Relaxed structures from a DFT study of an N vacancy in a stack of amorphous SiO2 between TaN(001) electrodes with 4.0 more O per nm²

They can include metastable forms and reference structures, such as a clean host or a free molecule. Learned potentials proposed many of the starting structures, and made any amorphous part.

A periodic cell (N64O104Si47Ta65), relaxed in r2SCAN:
280
Lattice="11.2093 0 0 0 11.2093 0 0.1542 0.5646 28.8184" pbc="T T T"
N 4.273 1.582 0.048
Ta 3.701 3.759 0.004
N 9.417 9.303 0.011
N 11.163 0.755 0.116
N 8.622 2.387 0.076
Ta 10.858 2.973 0.076
N 5.935 4.19 0.08
N 7.69 6.793 0.103
Ta 9.949 7.234 0.069
N 0.866 7.598 0.08
Ta 7.147 8.914 0.085
Ta 8.982 0.2 0.226
Ta 2.146 0.988 0.224
N 10.354 5.071 0.227
N 3.411 5.944 0.167
N 8.2 4.655 1.595
N 6.388 2.023 2.043
Ta 5.157 8.569 2.001
N 2.976 8.096 2.148
Ta 2.605 10.28 2.087
Ta 6.988 11.081 2.087
Ta 4.164 1.498 2.225
Ta 1.749 3.447 2.177
N 3.975 3.734 2.209
N 1.133 5.462 2.244
N 5.574 6.388 2.172
N 9.849 7.307 2.207
Ta 9.406 9.529 2.17
N 0.441 9.658 2.169
Ta 11.103 0.578 2.298
N 1.983 1.264 2.337
Ta 8.531 2.652 2.319
N 10.759 2.895 2.288
Ta 6.174 4.24 2.283
Ta 7.774 6.594 2.324
Ta 0.849 7.514 2.296
N 7.319 8.862 2.285
N 4.808 10.691 2.285
N 9.012 0.529 2.385
Ta 10.147 5.057 2.377
Ta 3.387 5.924 2.394
Ta 6.546 2.185 4.21
N 4.395 1.798 4.333
Ta 9.897 7.083 4.335
N 5.094 8.57 4.287
N 2.537 10.129 4.301
N 6.873 11.173 4.293
N 0.03 0.923 4.446
Ta 10.584 3.021 4.4
N 1.635 3.315 4.442
Ta 3.807 3.952 4.43
Ta 5.383 6.318 4.399
Ta 3.016 7.9 4.438
N 9.402 9.219 4.359
Ta 0.319 9.896 4.378
Ta 2.264 1.137 4.53
Ta 8.187 4.642 4.453
Ta 1.423 5.523 4.455
N 7.651 6.83 4.461
Ta 4.643 10.774 4.517
Ta 9.097 0.208 4.586
N 8.6 2.411 4.588
N 5.998 4.234 4.558
N 0.798 7.685 4.56
Ta 7.221 8.964 4.589
N 10.432 5.076 4.661
Ta 4.341 1.496 6.502
N 6.434 2.012 6.497
Ta 3.393 5.937 6.457
Ta 2.429 10.364 6.513
Ta 6.71 11.072 6.514
Ta 11.143 0.647 6.61
N 3.898 3.709 6.635
N 8.079 4.794 6.625
Ta 7.595 6.947 6.603
N 9.819 7.276 6.633
N 3.004 8.135 6.62
Ta 5.294 8.498 6.551
Ta 9.566 9.544 6.554
N 0.449 9.698 6.622
N 8.898 0.459 6.674
N 2.083 1.291 6.711
Ta 1.808 3.443 6.678
N 5.533 6.31 6.735
N 7.458 9.069 6.735
N 4.571 10.531 6.72
N 10.797 2.87 6.757
Ta 5.961 4.147 6.788
N 1.245 5.469 6.76
Ta 8.543 2.621 6.859
Ta 10.294 5.052 6.926
Ta 0.821 7.564 6.882
N 4.335 1.607 8.638
Ta 6.596 2.278 8.703
N 3.447 5.932 8.724
N 5.116 8.507 8.685
N 9.469 9.35 8.722
N 2.522 10.264 8.71
N 6.844 11.209 8.684
Ta 9.054 0.272 8.8
N 11.212 0.692 8.785
Ta 8.394 4.646 8.793
N 7.708 6.817 8.772
Ta 9.978 7.202 8.811
Ta 2.895 8.149 8.823
Ta 4.838 10.664 8.847
Ta 2.12 1.192 8.887
N 1.75 3.348 8.861
Ta 3.943 3.771 8.869
Ta 7.23 9.004 8.858
Ta 0.443 9.632 8.912
N 6.173 4.339 9.007
Ta 5.558 6.289 9.01
N 8.717 2.47 9.063
Ta 10.787 2.875 9.065
Ta 1.28 5.548 9.124
N 10.448 5.044 9.233
N 0.85 7.574 9.189
O 8.725 11.27 10.649
O 3.181 8.304 10.713
O 4.636 10.844 10.74
O 2.479 1.145 10.757
O 4.19 3.679 10.801
O 7.069 8.981 10.752
O 0.202 9.671 10.846
O 5.208 6.641 10.858
O 11.053 2.407 10.993
O 1.586 5.476 11.061
O 9.551 7.702 11.321
Si 3.659 0.528 11.679
O 6.73 3.163 11.667
O 9.166 3.831 11.682
Si 4.207 7.611 11.736
Si 5.117 3.152 12.003
O 7.606 5.718 12.036
Si 10.523 8.975 11.964
Si 10.076 2.597 12.249
Si 8.564 11.174 12.232
Si 6.64 9.153 12.304
O 4.569 1.674 12.381
Si 7.795 4.15 12.478
Si 8.534 6.971 12.482
Si 2.081 5.655 12.591
O 5.109 8.699 12.551
O 9.02 1.421 12.705
O 3.27 6.765 12.735
O 9.592 10.036 12.737
O 7.077 10.675 12.711
O 2.934 10.787 12.767
O 7.574 8.095 13.111
O 0.168 8.299 13.141
O 5.243 4.139 13.283
O 2.739 4.355 13.287
O 9.548 6.439 13.603
O 0.896 5.921 13.653
O 10.563 2.994 13.761
Si 11.008 7.001 14.038
O 8.129 3.91 14.067
Si 4.004 4.434 14.283
Si 2.491 10.794 14.289
O 1.045 0.314 14.707
Si 9.38 3.169 14.885
O 2.011 9.406 15.074
O 4.46 5.709 15.18
O 3.678 11.438 15.196
O 3.763 3.205 15.291
O 8.723 1.831 15.565
O 10.895 7.297 15.604
O 6.153 2.23 15.839
Si 0.954 10.391 15.923
O 10.079 3.939 16.148
O 10.704 9.807 16.297
Si 7.449 1.546 16.515
Si 4.79 2.817 16.469
Si 10.259 8.267 16.727
O 7.085 11.179 16.693
Si 4.822 5.707 16.777
Si 3.491 11.448 16.822
O 8.665 7.939 16.919
O 6.09 6.711 17.037
O 1.924 11.012 17.125
O 5.214 4.187 17.239
O 4.001 1.705 17.341
O 3.387 5.989 17.505
O 4.545 10.402 17.458
Si 10.789 3.632 17.583
O 1.011 4.45 17.691
Si 7.259 7.63 17.749
O 10.931 1.999 17.809
Si 6.113 10.53 17.845
O 7.659 2.171 18.02
O 11.146 8.049 18.037
O 6.616 9.046 18.117
Si 2.264 5.25 18.427
O 9.807 4.123 18.786
O 1.918 1.83 19.042
Si 0.409 1.306 19.123
O 7.647 6.93 19.136
O 6.255 11.494 19.142
O 3.071 4.172 19.338
O 1.647 6.448 19.322
Si 0.333 7.373 19.436
O 0.424 10.921 19.43
Si 7.242 1.544 19.459
O 10.302 6.44 19.794
Si 2.771 2.745 20.035
O 8.569 0.986 20.2
Si 9.8 4.968 20.162
O 4.052 1.814 20.318
O 10.957 1.942 20.462
O 6.452 2.576 20.464
O 0.535 8.531 20.523
Si 7.862 6.744 20.724
O 8.325 5.188 20.83
Si 0.454 10.101 20.852
O 7.745 9.98 21.166
O 10.815 4.399 21.263
Si 5.237 1.966 21.393
O 1.899 3.053 21.38
Si 8.806 11.18 21.439
O 6.605 7.494 21.538
Si 0.291 2.982 21.558
O 8.932 7.704 21.566
O 10.289 10.55 21.594
O 1.739 10.358 21.834
Si 7.684 8.645 22.07
O 5.997 0.76 22.176
O 4.375 2.574 22.652
O 8.483 0.706 22.861
O 11.045 2.508 23.018
Si 7.008 1.001 23.44
Si 2.297 10.215 23.366
O 3.589 11.225 23.535
O 7.65 9.224 23.569
Si 3.679 1.641 23.816
O 2.796 8.757 23.905
O 2.125 1.86 24.033
O 6.932 2.495 24.078
O 0.981 10.474 24.271
Si 0.661 2.361 24.389
O 6.505 11.267 24.631
O 1.038 3.807 24.986
O 5.657 4.576 25.018
O 3.89 6.607 25
O 8.652 7.552 24.957
Si 8.4 9.138 25.007
O 4.519 2.102 25.124
O 5.087 9.003 25.067
O 9.674 10.132 25.104
Si 5.895 2.983 25.244
O 10.523 5.714 25.169
Si 3.672 8.213 25.166
O 11.048 1.306 25.324
Si 11.108 10.874 25.377
Si 5.908 10.23 25.698
Si 4.776 5.6 25.92
Si 0.333 4.79 26.019
Si 9.414 6.572 25.952
O 7.349 9.536 26.261
O 6.498 2.707 26.735
O 8.427 5.525 26.691
O 3.047 8.492 26.666
O 5.058 11.027 26.781
O 3.946 4.612 26.91
O 1.287 5.766 26.89
O 5.662 6.605 26.858
O 0.396 10.452 26.851
O 10.752 3.765 27.01
O 10.101 7.594 26.998
Ta 8.134 4.907 28.469
Ta 3.109 8.681 28.583
N 5.23 8.949 28.553
N 2.731 10.744 28.606
Ta 6.598 2.588 28.651
Ta 5.777 6.954 28.739
Ta 4.915 11.071 28.738
N 7.014 11.663 28.681
N 1.861 3.724 28.751
Ta 1.464 5.914 28.804
Ta 0.591 10.377 28.756

A periodic cell (N65O104Si47Ta65), relaxed in r2SCAN:
281
Lattice="11.2093 0 0 0 11.2093 0 0.1542 0.5646 28.8184" pbc="T T T"
Ta 10.766 2.915 0.047
Ta 9.931 7.254 0.041
N 11.203 0.724 0.067
N 8.614 2.352 0.068
N 1.706 3.223 0.059
N 5.983 4.197 0.069
N 3.355 5.943 0.121
N 7.667 6.805 0.118
N 0.872 7.575 0.058
Ta 7.124 8.909 0.085
Ta 9.047 0.164 0.239
Ta 2.209 1.005 0.199
N 10.29 5.052 0.152
N 8.177 4.682 1.607
Ta 5.146 8.567 1.969
Ta 2.663 10.261 2.043
N 6.414 2.029 2.089
N 4.025 3.893 2.1
N 1.132 5.329 2.074
N 0.5 9.673 2.13
Ta 6.869 11.007 2.13
Ta 4.167 1.684 2.172
N 10.808 2.876 2.223
Ta 1.87 3.299 2.245
N 5.537 6.378 2.196
N 9.858 7.286 2.181
N 2.989 8.079 2.159
Ta 9.457 9.507 2.172
Ta 11.06 0.591 2.272
N 1.98 1.133 2.349
Ta 8.562 2.643 2.296
Ta 6.186 4.255 2.293
Ta 10.16 5.043 2.319
Ta 3.255 5.933 2.29
Ta 7.756 6.622 2.337
Ta 0.867 7.503 2.296
N 7.347 8.837 2.268
N 4.751 10.749 2.295
N 8.9 0.5 2.376
N 5.005 8.433 4.182
N 4.465 1.528 4.335
Ta 6.513 2.232 4.267
Ta 10.587 2.955 4.312
Ta 3.782 3.637 4.271
Ta 1.3 5.591 4.311
Ta 10.003 7.125 4.311
Ta 0.271 9.918 4.319
N 2.526 10.231 4.297
Ta 8.16 4.632 4.409
N 3.535 5.825 4.426
N 9.355 9.237 4.357
N 6.891 11.192 4.356
N 0.047 0.898 4.455
N 1.555 3.416 4.47
Ta 5.689 6.404 4.473
N 7.858 6.869 4.503
Ta 2.904 7.965 4.494
Ta 7.136 8.968 4.507
Ta 4.738 10.56 4.514
Ta 9.102 0.232 4.575
Ta 2.234 1.292 4.558
N 8.579 2.424 4.582
N 5.915 4.266 4.556
N 0.793 7.768 4.581
N 10.364 5.045 4.664
Ta 4.125 1.646 6.517
N 6.351 2.036 6.524
Ta 5.174 8.624 6.466
Ta 9.461 9.54 6.541
Ta 2.645 10.376 6.522
Ta 11.022 0.625 6.637
N 3.85 3.852 6.556
N 8.153 4.723 6.585
Ta 3.283 6.066 6.557
Ta 7.622 6.734 6.645
N 9.86 7.295 6.639
N 0.474 9.796 6.552
Ta 6.92 11.037 6.557
N 8.908 0.543 6.684
N 1.93 1.168 6.719
Ta 1.812 3.286 6.653
N 1.253 5.447 6.682
N 5.461 6.442 6.731
N 3.026 8.252 6.651
N 7.382 8.886 6.687
N 4.791 10.79 6.713
N 10.762 2.896 6.78
Ta 5.945 4.267 6.797
Ta 0.86 7.673 6.839
Ta 8.501 2.665 6.877
Ta 10.358 5.111 6.932
N 4.279 1.67 8.639
N 5.126 8.557 8.637
Ta 6.538 2.26 8.689
N 3.385 5.959 8.744
N 9.463 9.326 8.705
N 2.58 10.293 8.711
N 6.832 11.224 8.748
Ta 8.98 0.236 8.836
N 11.177 0.704 8.769
Ta 8.357 4.623 8.814
N 7.734 6.832 8.789
Ta 9.998 7.183 8.802
Ta 2.856 8.139 8.838
Ta 2.138 1.237 8.895
N 1.782 3.347 8.85
Ta 4.032 3.854 8.881
Ta 7.267 9.039 8.851
Ta 0.461 9.691 8.851
Ta 4.823 10.638 8.86
Ta 5.561 6.288 8.964
N 8.683 2.434 9.064
Ta 10.764 2.903 9.071
N 6.212 4.318 9.061
Ta 1.213 5.43 9.13
N 0.846 7.524 9.122
N 10.356 5.049 9.281
O 3.169 8.343 10.717
O 7.053 8.98 10.732
O 4.646 10.89 10.741
O 8.78 11.25 10.69
O 2.45 1.134 10.773
O 4.209 3.707 10.818
O 5.207 6.664 10.824
O 0.199 9.633 10.805
O 11.049 2.414 11.005
O 1.522 5.411 11.06
O 9.559 7.682 11.33
Si 3.64 0.538 11.694
O 6.739 3.138 11.708
O 9.164 3.808 11.72
Si 4.202 7.609 11.709
Si 5.122 3.154 12.018
Si 10.551 8.951 11.952
O 7.614 5.704 12.059
Si 10.091 2.589 12.283
Si 6.636 9.143 12.293
Si 8.601 11.148 12.271
O 4.541 1.689 12.398
Si 7.796 4.138 12.513
Si 8.541 6.963 12.491
O 5.101 8.697 12.537
Si 2.067 5.624 12.571
O 3.251 6.742 12.681
O 7.1 10.657 12.713
O 9.062 1.392 12.753
O 9.623 9.998 12.757
O 2.931 10.779 12.779
O 7.566 8.085 13.096
O 0.204 8.28 13.135
O 5.255 4.139 13.296
O 2.745 4.34 13.278
O 0.894 5.894 13.646
O 9.551 6.461 13.633
O 10.57 3.009 13.8
Si 11.028 6.992 14.043
O 8.136 3.922 14.104
Si 4.008 4.447 14.275
Si 2.508 10.764 14.308
O 1.038 11.428 14.752
Si 9.394 3.205 14.931
O 4.482 5.739 15.137
O 2.102 9.362 15.12
O 3.687 11.464 15.187
O 3.765 3.236 15.307
O 8.748 1.871 15.628
O 10.95 7.269 15.62
O 6.168 2.233 15.817
Si 1.031 10.313 15.989
O 10.065 3.994 16.203
Si 4.819 2.843 16.458
O 10.84 9.688 16.487
Si 7.456 1.592 16.552
Si 4.85 5.737 16.73
O 8.618 7.978 16.763
Si 10.244 8.166 16.761
O 7.143 11.217 16.752
Si 3.547 11.465 16.817
O 6.091 6.764 17.011
O 5.265 4.224 17.199
O 1.996 11.006 17.15
O 4.055 1.72 17.342
O 3.413 6.011 17.44
O 4.603 10.409 17.43
Si 10.811 3.67 17.622
O 1.039 4.479 17.679
Si 7.285 7.666 17.688
O 10.955 2.026 17.779
Si 6.152 10.555 17.877
O 7.579 2.257 18.053
O 10.813 7.699 18.176
O 6.668 9.07 18.156
Si 2.306 5.284 18.378
O 9.909 4.148 18.898
Si 0.464 1.275 19.043
O 1.954 1.853 18.99
O 7.795 6.935 19.029
O 1.732 6.516 19.244
O 6.223 11.535 19.169
O 3.129 4.2 19.272
O 0.477 10.885 19.335
Si 7.168 1.616 19.492
Si 0.335 7.259 19.538
Si 2.753 2.805 19.995
O 8.522 1.085 20.207
O 10.624 6.207 20.298
O 11.003 1.824 20.403
O 3.988 1.859 20.402
Si 9.8 4.843 20.364
O 6.37 2.627 20.516
O 0.552 8.539 20.466
Si 7.872 6.781 20.634
O 8.279 5.224 20.816
Si 0.448 10.105 20.78
O 7.698 10.05 21.117
O 1.809 3.215 21.262
O 6.597 7.537 21.406
Si 8.792 11.222 21.388
Si 5.164 2.034 21.481
O 8.924 7.774 21.453
O 10.257 10.548 21.476
Si 0.278 2.791 21.577
O 10.438 4.002 21.581
O 1.705 10.368 21.799
Si 7.66 8.687 21.975
O 5.957 0.846 22.258
O 4.27 2.631 22.74
O 8.502 0.719 22.831
O 0.206 1.985 22.956
Si 2.252 10.246 23.333
Si 7.052 1.048 23.454
O 7.618 9.21 23.497
O 3.478 11.33 23.504
O 2.789 8.801 23.874
Si 3.692 1.687 23.967
O 7.055 2.545 24.091
O 0.945 10.509 24.246
Si 0.701 2.241 24.459
O 2.264 1.946 24.644
O 6.591 11.292 24.647
O 0.728 3.83 24.718
O 8.553 7.532 24.93
Si 8.345 9.125 24.949
O 5.713 4.603 25.02
O 3.93 6.64 24.967
O 5.079 9.072 25.007
O 9.641 10.09 25.042
Si 3.685 8.249 25.123
O 4.715 2.063 25.159
O 10.447 5.759 25.171
Si 6.026 3.023 25.267
O 10.984 1.267 25.389
Si 11.058 10.834 25.365
Si 5.92 10.264 25.683
Si 0.247 4.758 25.92
Si 4.806 5.628 25.9
Si 9.335 6.599 25.949
O 7.331 9.521 26.234
O 3.06 8.51 26.623
O 8.389 5.526 26.7
O 6.632 2.772 26.758
O 1.259 5.682 26.813
O 0.345 10.364 26.824
O 5.067 11.046 26.771
O 3.974 4.621 26.882
O 5.669 6.627 26.858
O 10.804 3.695 26.97
O 10.033 7.638 26.968
Ta 8.194 4.894 28.483
Ta 3.158 8.69 28.542
N 5.239 8.958 28.517
N 2.66 10.721 28.598
N 4.45 2.109 28.742
Ta 6.547 2.577 28.678
Ta 1.4 5.959 28.707
Ta 5.771 6.953 28.748
Ta 0.48 10.338 28.734
Ta 4.903 11.093 28.729
N 7.033 11.686 28.733
Ta 3.947 4.271 28.787
N 9.511 9.854 28.795
